Relaxed structures from a DFT study of the recoil ejection of Cu from the surface of bare Cu(100)

They can include metastable forms, forms that only their symmetry keeps from distorting, and reference structures, such as a clean host or a free molecule. Many lattices were held, and may come from another functional. Learned potentials proposed many of the starting structures, and made any amorphous part.

A slab (80 Cu atoms), relaxed in r2SCAN with the first 32 atoms held:
80
Lattice="10.07 0 0 0 10.07 0 0 0 21.1" pbc="T T F"
Cu 1.259 1.259 2
Cu 3.776 1.259 2
Cu 6.294 1.259 2
Cu 8.811 1.259 2
Cu 1.259 3.776 2
Cu 3.776 3.776 2
Cu 6.294 3.776 2
Cu 8.811 3.776 2
Cu 1.259 6.294 2
Cu 3.776 6.294 2
Cu 6.294 6.294 2
Cu 8.811 6.294 2
Cu 1.259 8.811 2
Cu 3.776 8.811 2
Cu 6.294 8.811 2
Cu 8.811 8.811 2
Cu 0 0 3.78
Cu 2.518 0 3.78
Cu 5.035 0 3.78
Cu 7.553 0 3.78
Cu 0 2.518 3.78
Cu 2.518 2.518 3.78
Cu 5.035 2.518 3.78
Cu 7.553 2.518 3.78
Cu 0 5.035 3.78
Cu 2.518 5.035 3.78
Cu 5.035 5.035 3.78
Cu 7.553 5.035 3.78
Cu 0 7.553 3.78
Cu 2.518 7.553 3.78
Cu 5.035 7.553 3.78
Cu 7.553 7.553 3.78
Cu 1.258 1.259 5.567
Cu 3.777 1.258 5.567
Cu 6.294 1.258 5.567
Cu 8.812 1.259 5.567
Cu 1.259 3.777 5.567
Cu 3.776 3.776 5.568
Cu 6.294 3.776 5.567
Cu 8.811 3.776 5.567
Cu 1.259 6.294 5.567
Cu 3.777 6.293 5.567
Cu 6.294 6.294 5.567
Cu 8.812 6.294 5.568
Cu 1.259 8.811 5.567
Cu 3.776 8.81 5.567
Cu 6.293 8.811 5.567
Cu 8.811 8.812 5.568
Cu -0.001 0.002 7.359
Cu 2.517 -0.001 7.357
Cu 7.552 0.001 7.358
Cu 0 2.52 7.357
Cu 2.517 2.518 7.357
Cu 5.035 2.516 7.357
Cu 7.552 2.518 7.357
Cu 0 5.036 7.357
Cu 2.518 5.035 7.358
Cu 5.035 5.034 7.359
Cu 7.553 5.036 7.357
Cu 0 7.554 7.358
Cu 2.518 7.552 7.357
Cu 5.035 7.551 7.358
Cu 7.553 7.553 7.358
Cu 5.035 10.069 7.358
Cu 1.257 1.261 9.086
Cu 3.774 1.256 9.086
Cu 6.291 1.259 9.086
Cu 8.809 1.262 9.086
Cu 1.26 3.778 9.086
Cu 3.778 3.773 9.086
Cu 6.295 3.775 9.087
Cu 8.813 3.778 9.087
Cu 1.258 6.295 9.086
Cu 3.775 6.291 9.086
Cu 6.294 6.293 9.086
Cu 8.81 6.296 9.086
Cu 1.262 8.813 9.086
Cu 3.777 8.809 9.087
Cu 6.295 8.811 9.085
Cu 8.813 8.813 9.086
